Relaxed surfaces of TaMg2Ir3 (P-3m1)

Miller indices refer to the conventional cell with roughly a = 4.4 Å, c = 5.4 Å. A slab's termination, or an adsorbate's site, needn't be the most stable one. Unless it was free, the lattice is the bulk crystal's, which may come from another functional.

A (10-12) slab (15 Ir, 10 Mg and 5 Ta atoms), relaxed in r2SCAN:
30
Lattice="4.4056 0 0 0 9.3475 0 0 0 23.8309" pbc="T T F"
Mg 0 0.033 7.112
Mg 0 6.234 7.29
Ir 2.203 1.613 7.612
Ta 0 3.123 7.639
Ir 2.203 4.594 7.617
Ir 2.203 7.853 7.641
Ta 2.203 9.337 9.631
Ir 0 1.504 9.666
Ir 0 4.702 9.726
Mg 2.203 6.197 9.661
Ir 0 7.804 9.733
Mg 2.203 3.153 9.804
Ir 2.203 1.563 11.915
Mg 0 3.088 11.873
Ta 0 6.236 11.915
Ir 2.203 7.756 11.861
Mg 0 0.038 11.958
Ir 2.203 4.717 11.97
Mg 2.203 9.32 14.027
Ir 0 4.669 14.098
Ir 0 7.771 14.105
Ir 0 1.622 14.165
Ta 2.203 3.136 14.2
Mg 2.203 6.276 14.17
Ta 0 0.002 16.192
Ir 2.203 1.512 16.219
Ir 2.203 4.62 16.19
Ir 2.203 7.879 16.214
Mg 0 6.239 16.541
Mg 0 3.092 16.719

A (11-20) slab (15 Ir, 10 Mg and 5 Ta atoms), relaxed in r2SCAN:
30
Lattice="5.3989 0 0 0 7.6308 0 0 0 23.7113" pbc="T T F"
Mg 3.585 2.544 7.134
Mg 1.814 5.087 7.134
Ta 0 0 7.577
Ir 2.699 0 7.602
Ir 0.861 2.48 7.553
Ir 4.538 5.15 7.553
Ta 0 3.815 9.554
Ir 2.699 3.815 9.611
Mg 1.859 1.307 9.69
Ir 4.521 1.274 9.67
Mg 3.54 6.324 9.69
Ir 0.878 6.356 9.67
Ta 0 0 11.856
Ir 2.699 0 11.856
Ir 0.807 2.552 11.856
Mg 3.507 2.586 11.856
Mg 1.892 5.044 11.856
Ir 4.592 5.079 11.856
Mg 1.859 1.307 14.021
Ir 4.521 1.274 14.042
Mg 3.54 6.324 14.021
Ir 0.878 6.356 14.042
Ir 2.699 3.815 14.1
Ta 0 3.815 14.158
Ta 0 0 16.134
Ir 2.699 0 16.109
Ir 0.861 2.48 16.158
Ir 4.538 5.15 16.158
Mg 3.585 2.544 16.577
Mg 1.814 5.087 16.577

A (10-10) slab (12 Ir, 8 Mg and 4 Ta atoms), relaxed in r2SCAN:
24
Lattice="4.4056 0 0 0 5.3989 0 0 0 28.8897" pbc="T T F"
Mg 0 3.617 7.315
Ir 0 0.874 7.669
Ta 2.203 0.02 8.67
Ir 2.203 2.786 8.726
Mg 0 1.904 10.005
Ir 0 4.562 10.031
Ir 2.203 0.834 11.255
Mg 2.203 3.533 11.26
Ta 0 0.006 12.523
Ir 0 2.706 12.535
Mg 2.203 1.869 13.807
Ir 2.203 4.559 13.813
Ir 0 0.839 15.077
Mg 0 3.53 15.082
Ir 2.203 2.693 16.355
Ta 2.203 5.393 16.367
Mg 0 1.865 17.63
Ir 0 4.565 17.635
Ir 2.203 0.837 18.859
Mg 2.203 3.495 18.884
Ir 0 2.613 20.164
Ta 0 5.379 20.22
Ir 2.203 4.525 21.221
Mg 2.203 1.782 21.574

A (0001) slab (18 Ir, 12 Mg and 6 Ta atoms), relaxed in r2SCAN:
36
Lattice="4.4056 0 0 0 7.6308 0 0 0 31.0966" pbc="T T F"
Ir 0 7.552 7.826
Mg 2.203 1.485 8.127
Mg 0 4.917 8.13
Ir 2.203 6.352 9.257
Ir 0 2.578 9.377
Ta 2.203 3.855 10.073
Ta 0 0.009 10.186
Ir 2.203 1.3 11.02
Ir 0 5.098 11.005
Mg 0 2.551 12.024
Mg 2.203 6.378 11.988
Ir 2.203 3.838 12.824
Ir 0 7.629 12.909
Mg 2.203 1.286 13.679
Mg 0 5.085 13.676
Ir 0 2.545 14.711
Ir 2.203 6.363 14.71
Ta 2.203 3.825 15.538
Ta 0 7.621 15.559
Ir 2.203 1.271 16.385
Ir 0 5.084 16.386
Mg 0 2.529 17.418
Mg 2.203 6.361 17.421
Ir 2.203 3.817 18.187
Ir 0 7.608 18.273
Mg 2.203 1.264 19.073
Mg 0 5.068 19.109
Ir 0 2.515 20.077
Ir 2.203 6.348 20.091
Ta 2.203 3.806 20.91
Ta 0 7.591 21.024
Ir 2.203 1.237 21.72
Ir 0 5.094 21.84
Mg 0 2.33 22.969
Mg 2.203 6.529 22.966
Ir 2.203 3.894 23.27

A (21-30) slab (24 Ir, 16 Mg and 8 Ta atoms), relaxed in r2SCAN:
48
Lattice="5.3989 0 0 0 11.6562 0 0 0 25.9559" pbc="T T F"
Mg 3.599 10.834 7.352
Ir 0.861 10.738 7.697
Mg 1.829 5.767 8.089
Ta 0.056 8.336 8.084
Ir 2.771 8.317 8.109
Ir 4.553 5.894 8.505
Mg 3.568 3.277 8.564
Ir 0.837 3.303 8.965
Ta 5.39 0.86 9.32
Ir 2.727 0.837 9.365
Mg 1.904 10.008 9.932
Ir 4.56 9.976 9.915
Ir 0.908 7.473 10.37
Mg 3.573 7.456 10.404
Ta 0.002 4.968 10.723
Ir 2.695 4.994 10.77
Mg 1.846 2.511 11.256
Ir 4.503 2.508 11.281
Ir 0.806 0.02 11.764
Mg 3.511 0.013 11.781
Ta 0.034 9.138 12.287
Ir 2.74 9.141 12.284
Mg 1.9 6.624 12.772
Ir 4.596 6.655 12.761
Ir 0.802 4.169 13.195
Mg 3.499 4.199 13.184
Ir 2.659 1.683 13.672
Ta 5.365 1.686 13.669
Mg 1.888 10.81 14.175
Ir 4.592 10.803 14.192
Ir 0.896 8.316 14.675
Mg 3.553 8.313 14.7
Ir 2.703 5.829 15.186
Ta 5.397 5.855 15.233
Mg 1.826 3.367 15.552
Ir 4.491 3.351 15.586
Ir 0.839 0.848 16.041
Mg 3.495 0.815 16.024
Ta 0.008 9.964 16.636
Ir 2.672 9.986 16.591
Ir 4.562 7.52 16.991
Mg 1.831 7.547 17.392
Ir 0.846 4.93 17.451
Ir 2.628 2.507 17.847
Ta 5.343 2.487 17.872
Mg 3.57 5.057 17.867
Ir 4.537 0.086 18.259
Mg 1.8 11.646 18.604

A (31-40) slab (30 Ir, 20 Mg and 10 Ta atoms), relaxed in r2SCAN:
60
Lattice="5.3989 0 0 0 15.8847 0 0 0 25.8347" pbc="T T F"
Mg 3.664 15.28 7.334
Ir 0.925 15.215 7.73
Ta 0.08 12.857 8.317
Ir 2.828 12.873 8.335
Mg 3.563 3.701 8.372
Mg 1.904 10.328 8.588
Ir 0.816 3.617 8.706
Ir 4.633 10.454 8.976
Ta 0.011 1.243 9.183
Ir 2.785 1.206 9.199
Mg 3.587 7.885 9.257
Ir 0.867 7.951 9.641
Ir 4.582 14.645 9.994
Mg 1.926 14.685 10.018
Ir 2.703 5.534 10.229
Ta 5.373 5.544 10.181
Ir 0.941 12.195 10.674
Mg 3.603 12.172 10.705
Mg 1.86 3.065 10.962
Ir 4.505 3.076 10.98
Ta 0.043 9.726 11.292
Ir 2.751 9.751 11.325
Ir 0.811 0.629 11.681
Mg 3.516 0.628 11.691
Mg 1.855 7.333 12.015
Ir 4.518 7.346 12.021
Ta 0.049 14.018 12.421
Ir 2.755 14.026 12.421
Ir 0.759 4.916 12.675
Mg 3.463 4.935 12.694
Mg 1.936 11.561 13.141
Ir 4.639 11.58 13.16
Ir 2.644 2.47 13.414
Ta 5.35 2.478 13.413
Ir 0.881 9.149 13.814
Mg 3.544 9.163 13.82
Mg 1.882 15.867 14.144
Ir 4.588 15.867 14.154
Ir 2.648 6.745 14.51
Ta 5.356 6.77 14.543
Ir 0.894 13.419 14.855
Mg 3.539 13.431 14.873
Mg 1.796 4.324 15.129
Ir 4.458 4.301 15.161
Ir 2.696 10.962 15.606
Ta 0.026 10.952 15.654
Mg 3.473 1.81 15.817
Ir 0.816 1.851 15.841
Ir 4.532 8.545 16.194
Mg 1.812 8.611 16.578
Ir 2.614 15.29 16.635
Ta 5.388 15.253 16.652
Ir 0.766 6.042 16.859
Ir 4.583 12.878 17.128
Mg 3.495 6.168 17.247
Ir 2.571 3.623 17.5
Ta 5.319 3.638 17.517
Mg 1.836 12.795 17.463
Ir 4.474 1.28 18.105
Mg 1.735 1.215 18.501

A (01-11) slab (30 Ir, 20 Mg and 10 Ta atoms), relaxed in r2SCAN:
60
Lattice="6.9683 0 0 2.7854 8.3594 0 0 0 30.4792" pbc="T T F"
Ir 4.534 7.78 7.607
Ir 0.749 2.097 7.727
Ir 2.136 6.224 7.691
Mg 6.878 6.979 8.839
Mg 2.931 1.415 8.889
Mg 4.282 5.472 8.901
Mg 5.56 2.806 8.996
Ta 8.316 4.206 8.954
Ta 6.917 0.002 9.092
Ir 6.315 4.88 10.529
Ir 4.849 0.689 10.553
Ir 0.758 2.078 10.577
Ir 3.419 3.505 10.56
Ir 2.132 6.244 10.563
Ir 4.841 7.673 10.573
Ta 2.793 1.4 12.114
Mg 5.615 2.779 12.071
Ta 4.178 5.565 12.102
Mg 7.017 6.944 12.073
Mg 6.903 0.02 12.17
Mg 8.305 4.198 12.17
Ir 4.924 7.646 13.634
Ir 4.816 0.715 13.725
Ir 7.658 2.092 13.676
Ir 3.529 3.469 13.651
Ir 6.211 4.898 13.722
Ir 9.052 6.27 13.67
Ta 5.569 2.789 15.241
Mg 1.445 4.162 15.202
Ta 6.966 6.966 15.238
Mg 2.839 8.341 15.196
Mg 2.727 1.413 15.283
Mg 4.121 5.593 15.277
Ir 4.932 0.68 16.754
Ir 7.61 2.109 16.845
Ir 3.483 3.485 16.809
Ir 6.323 4.857 16.757
Ir 9.005 6.286 16.828
Ir 4.876 7.662 16.803
Mg 2.845 1.375 18.309
Mg 4.229 5.557 18.31
Mg 5.517 2.811 18.406
Ta 8.356 4.19 18.377
Mg 6.919 6.976 18.409
Ta 9.742 8.355 18.365
Ir 4.9 0.706 19.926
Ir 0.725 2.082 19.906
Ir 3.435 3.511 19.917
Ir 2.147 6.249 19.92
Ir 4.808 7.677 19.902
Ir 6.22 4.874 19.95
Ta 2.832 1.393 21.387
Ta 4.219 5.549 21.525
Mg 6.975 6.949 21.483
Mg 5.656 2.776 21.64
Mg 8.252 4.283 21.578
Mg 9.603 8.339 21.59
Ir 3.43 3.531 22.788
Ir 4.817 7.658 22.752
Ir 1.032 1.974 22.872

A (11-24) slab (27 Ir, 18 Mg and 9 Ta atoms), relaxed in r2SCAN:
54
Lattice="7.6308 0 0 0 10.3337 0 0 0 25.5326" pbc="T T F"
Mg 1.468 0.033 7.552
Ir 2.579 2.393 7.676
Ta 0.065 2.724 8.343
Ir 7.619 8.357 8.307
Mg 6.424 5.762 8.413
Mg 4.951 8.538 8.481
Ir 6.451 0.536 8.633
Ir 5.239 3.36 8.902
Ta 3.943 1.025 9.313
Ir 4.002 6.229 9.394
Mg 2.628 3.939 9.692
Ir 2.627 9.056 9.718
Mg 1.367 6.601 9.826
Ir 1.344 1.413 10.095
Ir 0.043 4.301 10.423
Ta 0.041 9.403 10.474
Mg 6.37 1.962 10.931
Ir 6.437 7.07 10.86
Mg 5.109 4.665 11.192
Ir 5.121 9.829 11.163
Ta 3.858 7.506 11.531
Ir 3.796 2.36 11.597
Ir 2.535 5.203 12.044
Mg 2.576 0.023 12.077
Mg 1.264 2.82 12.347
Ir 1.312 7.929 12.307
Ir 0 0.474 12.766
Ta 0 5.641 12.766
Ir 6.319 3.354 13.226
Mg 6.367 8.463 13.185
Mg 5.055 0.926 13.455
Ir 5.096 6.08 13.489
Ir 3.835 8.923 13.935
Ta 3.773 3.776 14.002
Mg 2.522 6.617 14.341
Ir 2.51 1.454 14.369
Mg 1.26 9.321 14.601
Ir 1.194 4.213 14.673
Ta 7.589 1.88 15.059
Ir 7.587 6.981 15.11
Ir 6.286 9.87 15.438
Mg 6.264 4.682 15.706
Ir 5.003 2.227 15.815
Mg 5.002 7.343 15.841
Ir 3.629 5.054 16.139
Ta 3.688 10.257 16.22
Ir 2.392 7.923 16.631
Ir 1.18 0.413 16.9
Mg 2.68 2.745 17.051
Mg 1.206 5.52 17.12
Ir 0.012 2.925 17.225
Ta 7.566 8.559 17.19
Ir 5.052 8.89 17.856
Mg 6.163 0.915 17.981

A (21-33) slab (60 Ir, 40 Mg and 20 Ta atoms), relaxed in r2SCAN:
120
Lattice="11.6562 0 0 1.6652 13.8368 0 0 0 26.1535" pbc="T T F"
Mg 3.295 3.691 7.513
Mg 3.955 10.621 7.459
Ir 13.033 11.598 7.777
Ir 5.831 2.868 7.996
Ir 6.591 9.791 7.994
Ta 8.183 1.853 8.22
Mg 2.432 6.762 8.216
Ta 9.005 8.848 8.21
Mg 3.226 13.648 8.173
Ir 10.652 0.901 8.323
Ir 11.49 7.986 8.271
Mg 7.532 4.879 8.406
Mg 8.313 11.818 8.359
Ir 4.808 5.563 8.626
Ir 5.618 12.443 8.606
Ir 10.683 10.665 8.966
Ir 9.868 3.608 9.076
Ta 0.704 2.61 9.231
Ta 1.608 9.6 9.166
Mg 5.65 0.603 9.345
Ir 3.163 1.76 9.274
Ir 4.039 8.652 9.28
Mg 6.53 7.517 9.375
Mg 11.573 5.635 9.576
Ir 9.109 6.674 9.639
Ir 9.887 13.566 9.648
Mg 12.382 12.649 9.945
Ir 2.364 4.583 10.039
Ir 3.219 11.554 10.124
Ta 4.897 3.625 10.206
Ta 5.717 10.537 10.222
Ir 7.402 2.661 10.468
Ir 8.249 9.585 10.457
Mg 10.799 8.472 10.694
Ir 0.821 0.571 10.832
Mg 9.935 1.523 10.753
Ir 1.607 7.411 10.787
Mg 4.971 13.496 10.938
Mg 4.124 6.566 10.952
Ir 6.637 5.476 11.217
Ir 7.474 12.384 11.182
Ta 9.95 11.427 11.331
Ta 9.103 4.534 11.359
Ir 11.623 3.58 11.527
Ir 12.459 10.476 11.554
Mg 2.493 2.457 11.791
Mg 3.305 9.348 11.771
Ir 4.992 1.5 11.942
Ir 5.827 8.406 11.949
Mg 7.479 0.548 12.068
Mg 8.318 7.458 12.074
Ir 10.819 6.334 12.334
Ir 11.645 13.26 12.414
Ta 1.66 5.396 12.508
Ta 2.487 12.305 12.571
Ir 4.157 4.461 12.672
Ir 4.979 11.381 12.665
Mg 7.47 10.279 12.948
Mg 6.639 3.379 12.969
Ir 9.152 2.411 13.093
Ir 9.997 9.312 13.061
Mg 11.68 1.444 13.205
Mg 12.511 8.344 13.185
Ir 2.515 0.342 13.489
Ir 3.337 7.262 13.481
Ta 5.833 6.327 13.646
Ta 6.671 13.254 13.582
Ir 9.17 12.3 13.74
Ir 8.33 5.389 13.82
Mg 10.831 4.265 14.079
Mg 11.67 11.175 14.085
Ir 1.666 3.317 14.204
Ir 2.501 10.223 14.212
Mg 4.188 2.375 14.382
Mg 5 9.266 14.362
Ir 6.69 1.247 14.6
Ir 7.527 8.143 14.626
Ta 9.199 0.296 14.823
Ta 10.046 7.189 14.794
Ir 0.856 6.247 14.936
Ir 1.685 13.175 14.972
Mg 3.369 5.157 15.202
Mg 4.187 12.064 15.216
Ir 6.672 11.152 15.321
Ir 5.887 4.312 15.367
Mg 9.214 10.2 15.401
Mg 8.35 3.251 15.459
Ir 10.901 2.138 15.696
Ir 11.748 9.062 15.685
Ta 1.776 1.186 15.932
Ta 2.596 8.098 15.947
Ir 4.274 0.169 16.029
Ir 5.129 7.14 16.115
Mg 8.433 12.911 16.208
Ir 10.04 5.049 16.515
Ir 10.927 11.994 16.506
Mg 7.577 6.088 16.577
Mg 0.963 4.206 16.778
Mg 1.843 11.12 16.808
Ir 3.455 3.072 16.873
Ta 6.789 9.113 16.922
Ir 4.331 9.963 16.879
Ta 5.886 2.123 16.987
Ir 9.282 8.115 17.077
Ir 8.467 1.058 17.188
Ir 2.685 6.16 17.527
Ir 3.54 13.117 17.547
Mg 11.618 6.844 17.747
Ir 8.498 10.822 17.831
Mg 12.501 13.741 17.795
Ta 10.144 2.875 17.943
Ir 7.659 3.737 17.883
Mg 5.062 4.961 17.938
Ta 10.967 9.87 17.934
Mg 5.932 11.912 17.98
Ir 0.902 1.932 18.159
Ir 1.662 8.855 18.157
Ir 6.117 0.125 18.376
Mg 4.198 8.032 18.641
Mg 3.538 1.102 18.695

A (22-41) slab (60 Ir, 40 Mg and 20 Ta atoms), relaxed in r2SCAN:
120
Lattice="11.6619 0 0 -4.9931 14.4216 0 0 0 25.6918" pbc="T T F"
Mg 2.409 3.484 7.483
Mg -0.014 10.881 7.53
Ir 2.854 0.752 7.71
Ir 2.7 6.196 7.963
Mg 5.162 7.148 8.001
Ir -0.061 13.49 8.036
Mg 2.509 14.243 8.032
Ta 5.045 1.811 8.169
Ta 2.625 8.825 8.179
Ir 4.865 4.378 8.261
Ir 2.448 11.434 8.264
Mg 7.471 5.2 8.368
Mg 5.026 12.472 8.357
Ir 7.524 2.483 8.69
Ir 4.948 9.763 8.67
Ir 9.876 0.757 8.971
Ir 7.497 7.952 8.976
Ta 7.461 10.593 9.102
Mg 0.783 1.548 9.211
Ta 9.949 3.4 9.151
Mg -1.637 8.76 9.174
Ir -4.188 13.211 9.222
Ir -1.818 5.992 9.291
Ir -1.761 11.433 9.504
Ir 0.742 4.205 9.569
Mg 0.698 6.895 9.593
Ir 0.841 9.642 9.927
Mg -1.753 14.094 9.943
Ir 3.296 2.447 10.025
Ta 3.279 5.144 10.144
Ta 0.845 12.367 10.085
Ir 5.79 0.634 10.38
Ir 3.276 7.821 10.379
Mg 5.858 3.387 10.551
Mg 3.363 10.596 10.574
Ir 3.309 13.24 10.633
Ir 5.815 6.012 10.673
Mg 8.266 1.452 10.931
Mg 5.777 8.66 10.867
Ir 5.872 11.424 11.009
Ir 8.352 4.186 11.069
Ta 8.331 6.879 11.138
Ta 5.858 14.092 11.071
Ir 10.796 2.353 11.397
Ir 8.303 9.577 11.361
Mg -0.758 5.117 11.601
Mg -3.261 12.324 11.593
Ir -0.825 7.804 11.698
Ir 1.613 0.62 11.786
Mg -0.903 10.469 11.863
Mg 1.561 3.276 11.955
Ir 1.726 5.994 12.158
Ir -0.742 13.172 12.206
Ta 4.148 1.421 12.345
Ta 1.628 8.655 12.299
Ir 4.083 4.092 12.487
Ir 1.574 11.327 12.482
Mg 4.257 6.818 12.697
Mg 1.763 14.028 12.712
Ir 4.183 9.514 12.837
Ir 6.652 2.313 12.854
Mg 6.578 5.009 12.995
Mg 4.08 12.22 12.98
Ir 9.261 0.499 13.209
Ir 6.753 7.735 13.205
Ta 6.687 10.406 13.347
Ta 9.207 3.172 13.393
Ir 9.109 5.832 13.534
Ir 6.585 13.077 13.486
Mg -2.388 8.55 13.737
Mg 0.077 1.357 13.829
Ir -2.439 11.206 13.906
Ir -0.002 4.023 13.993
Mg -0.068 6.71 14.091
Mg -2.559 13.924 14.099
Ir 2.533 2.25 14.331
Ir 0.039 9.474 14.295
Ta 2.504 4.947 14.554
Ir 2.483 7.641 14.623
Ta -0.016 12.156 14.621
Ir 4.964 0.403 14.683
Mg 5.058 3.167 14.825
Mg 2.57 10.375 14.761
Ir 5.02 5.814 15.019
Mg 7.472 1.23 15.118
Mg 4.978 8.44 15.141
Ir 2.533 13.008 15.059
Ir 7.559 4.005 15.313
Ir 5.046 11.193 15.312
Ta 7.556 6.682 15.547
Ta 4.998 13.882 15.606
Ir 7.539 9.379 15.667
Mg -4.066 12.154 15.748
Ir 9.994 2.185 15.765
Mg -1.525 4.932 16.098
Ir -1.568 7.622 16.123
Ir 0.935 0.394 16.187
Ir 0.992 5.834 16.401
Mg 0.811 3.066 16.518
Ta 0.886 8.427 16.541
Mg -1.61 10.279 16.48
Ir -1.631 13.037 16.47
Ta 3.374 1.233 16.59
Ir 3.339 3.875 16.716
Ir 0.959 11.069 16.72
Ir 5.887 2.064 17.021
Ir 3.311 9.343 17.001
Mg 3.364 6.626 17.324
Mg 0.817 13.776 17.335
Ir 8.387 0.392 17.428
Ir 5.971 7.448 17.431
Ta 8.21 3.002 17.513
Ta 5.79 10.015 17.523
Mg 5.673 4.679 17.691
Ir 8.136 5.631 17.729
Mg 3.334 12.005 17.66
Ir 5.904 12.758 17.656
Ir -3.68 11.074 17.982
Mg 10.85 0.946 18.162
Mg 8.426 8.342 18.209

A (22-41) slab (30 Ir, 20 Mg and 10 Ta atoms), relaxed in r2SCAN with the first 24 atoms held:
60
Lattice="7.6308 0 0 3.8154 11.0201 0 0 0 25.4849" pbc="T T F"
Mg 6.359 6.683 10.688
Ir 3.815 7.495 10.853
Mg 8.903 8.306 11.019
Ir 6.359 9.32 11.226
Ta 3.815 10.139 11.393
Ir 8.903 10.959 11.56
Mg 2.544 0.952 11.767
Ir 7.631 1.764 11.932
Mg 5.087 2.576 12.098
Ir 2.544 3.59 12.305
Ta 7.631 4.409 12.472
Ir 5.087 5.228 12.639
Mg 2.544 6.242 12.846
Ir 7.631 7.054 13.012
Mg 5.087 7.866 13.177
Ir 10.174 8.88 13.384
Ta 7.631 9.699 13.551
Ir 5.087 10.518 13.718
Mg 6.359 0.512 13.925
Ir 3.815 1.324 14.091
Mg 1.272 2.136 14.256
Ir 6.359 3.15 14.463
Ta 3.815 3.969 14.63
Ir 8.903 4.788 14.797
Mg 2.454 1.815 7.487
Mg 5.08 3.624 7.566
Ir 7.674 2.976 7.789
Ir 2.554 4.471 8.116
Mg 2.571 7.154 8.189
Ta 7.649 5.362 8.289
Ir 5.149 6.15 8.426
Mg 5.112 8.873 8.513
Ir 7.664 7.954 8.795
Ir 10.185 9.662 9.188
Ta 7.646 10.5 9.306
Ir 1.363 0.357 9.43
Mg 6.414 1.289 9.397
Ir 3.91 2.136 9.717
Mg 1.35 2.993 9.994
Ir 6.372 3.957 10.155
Ta 3.854 4.865 10.239
Ir 8.932 5.699 10.517
Mg 6.312 5.806 14.97
Ir 3.789 6.62 15.172
Mg 8.916 7.424 15.302
Ir 6.32 8.44 15.494
Ta 3.763 9.309 15.725
Ir 8.843 10.125 15.888
Mg 2.513 0.173 16.244
Ir 7.585 0.98 16.222
Ir 2.521 2.835 16.529
Ta 7.612 3.545 16.72
Mg 5.06 1.68 16.768
Ir 5.074 4.359 16.836
Ir 7.595 6.176 17.167
Mg 2.504 5.325 17.468
Ir 10.126 8.081 17.559
Ta 7.549 8.701 17.65
Mg 5.059 6.877 17.752
Ir 5.051 9.501 17.857

A (11-23) slab (48 Ir, 32 Mg and 16 Ta atoms), relaxed in r2SCAN:
96
Lattice="9.3475 0 0 3.1182 13.9323 0 0 0 26.0493" pbc="T T F"
Ir 1.998 0.698 7.705
Ir 3.557 3.067 7.686
Ir 9.906 9.98 7.721
Mg 0.972 3.316 7.762
Mg 7.286 10.195 7.867
Mg 8.448 0.908 8.047
Mg 5.13 7.922 8.104
Ta 3.096 5.481 8.322
Ta 9.294 12.449 8.313
Ir 5.83 1.038 8.807
Ir 2.599 8.02 8.817
Ir 6.842 12.717 8.834
Ir 8.004 3.409 8.92
Ir 4.879 10.377 8.923
Ir 9.967 5.764 8.953
Mg 7.295 5.994 9.257
Mg 5.395 3.717 9.406
Mg 4.115 12.9 9.355
Ta 9.394 8.274 9.509
Mg 11.597 10.67 9.493
Ta 3.269 1.367 9.61
Ir 2.607 3.889 10.249
Ir 4.753 6.243 10.179
Ir 6.839 8.522 10.227
Ir 8.806 10.844 10.225
Ir 10.934 13.217 10.19
Ir 0.631 1.57 10.256
Mg 7.268 1.82 10.869
Ta 9.357 4.133 10.886
Mg 4.118 8.775 10.871
Ta 6.237 11.112 10.869
Mg 2.153 6.527 11.007
Mg 8.368 13.488 10.991
Ir 8.794 6.687 11.575
Ir 10.882 9.071 11.609
Ir 5.684 13.639 11.584
Ir 4.732 2.14 11.672
Ir 6.787 4.438 11.658
Ir 3.658 11.39 11.659
Mg 4.137 4.659 12.282
Ta 6.266 6.96 12.321
Mg 10.351 11.608 12.279
Ta 3.128 13.919 12.306
Mg 2.126 2.324 12.402
Mg 8.342 9.285 12.394
Ir 8.79 2.523 12.973
Ir 1.567 4.88 13.029
Ir 5.667 9.495 12.961
Ir 7.791 11.842 13.02
Ir 6.798 0.267 13.076
Ir 3.691 7.228 13.088
Mg 4.114 0.466 13.647
Ta 6.23 2.803 13.743
Mg 10.364 7.437 13.655
Ta 3.093 9.763 13.729
Mg 8.355 5.114 13.77
Mg 5.221 12.063 13.767
Ir 1.508 0.65 14.377
Ir 5.701 5.332 14.39
Ir 7.824 7.652 14.44
Ir 11.919 12.284 14.392
Ir 3.674 3.083 14.466
Ir 9.911 10.035 14.474
Mg 7.205 10.195 15.042
Mg 0.991 3.234 15.058
Mg 8.32 0.97 15.181
Ta 3.121 5.611 15.181
Mg 5.24 7.947 15.178
Ta 9.348 12.589 15.164
Ir 5.609 1.22 15.793
Ir 9.9 5.878 15.824
Ir 2.519 8.2 15.822
Ir 6.751 12.834 15.8
Ir 7.771 3.505 15.859
Ir 4.605 10.479 15.87
Ta 2.971 1.423 16.439
Ta 9.312 8.448 16.541
Mg 7.109 6.052 16.557
Mg 3.963 13.005 16.643
Mg 5.243 3.822 16.694
Mg 11.411 10.728 16.792
Ir 4.479 6.346 17.126
Ir 8.738 10.958 17.096
Ir 10.702 13.314 17.129
Ir 0.41 1.751 17.243
Ir 2.517 4.005 17.216
Ir 6.759 8.702 17.232
Ta 9.411 4.273 17.737
Ta 6.262 11.241 17.727
Mg 4.228 8.8 17.945
Mg 7.139 1.882 18.002
Mg 2.072 6.527 18.183
Ir 4.242 2.092 18.344
Ir 8.799 6.742 18.329
Mg 8.386 13.407 18.288
Ir 5.801 13.655 18.363
